Relaxed surfaces of Na2SbOF5 (Pmn21)

Miller indices refer to the conventional cell with roughly a = 10.1 Å, b = 5.2 Å, c = 4.9 Å. A slab's termination, or an adsorbate's site, needn't be the most stable one. Unless it was free, the lattice is the bulk crystal's, which may come from another functional.

A (011) slab (30 F, 12 Na, 6 O and 6 Sb atoms), relaxed in r2SCAN+rVV10 with the first 20 atoms held:
54
Lattice="7.0702 0 0 0 9.9843 0 0 0 25.6568" pbc="T T F"
O 2.645 0 10.945
F 6.181 0 11.177
F 6.134 3.55 11.648
F 6.134 6.434 11.648
Sb 2.64 0 12.767
Na 6.176 1.6 12.928
Na 2.662 3.392 12.95
O 1.111 4.992 12.948
F 4.414 4.992 12.947
Na 2.662 6.592 12.95
Na 6.176 8.384 12.928
F 1.343 1.442 12.992
F 3.942 1.442 12.993
Sb 6.359 4.992 12.951
F 1.343 8.543 12.992
F 3.942 8.542 12.993
F 6.132 3.551 14.248
F 6.132 6.434 14.248
O 6.176 0 14.48
F 2.642 0 14.712
F 2.63 3.566 8.115
F 2.63 6.418 8.115
O 1.284 0 8.2
F 5.601 1.264 8.863
F 5.601 8.72 8.863
O 4.868 4.992 9.137
Na 2.769 1.591 9.26
Sb 3.043 4.992 9.347
Na 2.769 8.393 9.26
Sb 6.996 0 9.428
Na 6.418 3.393 9.385
Na 6.418 6.591 9.385
F 1.09 4.992 9.595
F 0.62 1.719 10.175
F 0.62 8.266 10.175
F 2.991 3.578 10.707
F 2.991 6.406 10.707
F 2.807 3.622 15.174
F 2.807 6.362 15.174
Sb 6.182 0 16.296
Na 2.648 1.716 16.256
Na 2.648 8.269 16.256
F 0.919 4.992 16.366
F 0.46 1.436 16.487
F 4.839 1.429 16.518
Na 6.23 3.392 16.481
Na 6.23 6.592 16.481
F 0.46 8.548 16.487
F 4.839 8.556 16.518
Sb 2.877 4.992 16.573
O 4.7 4.992 16.787
F 2.478 3.519 17.753
F 2.478 6.465 17.753
F 6.213 0 18.175
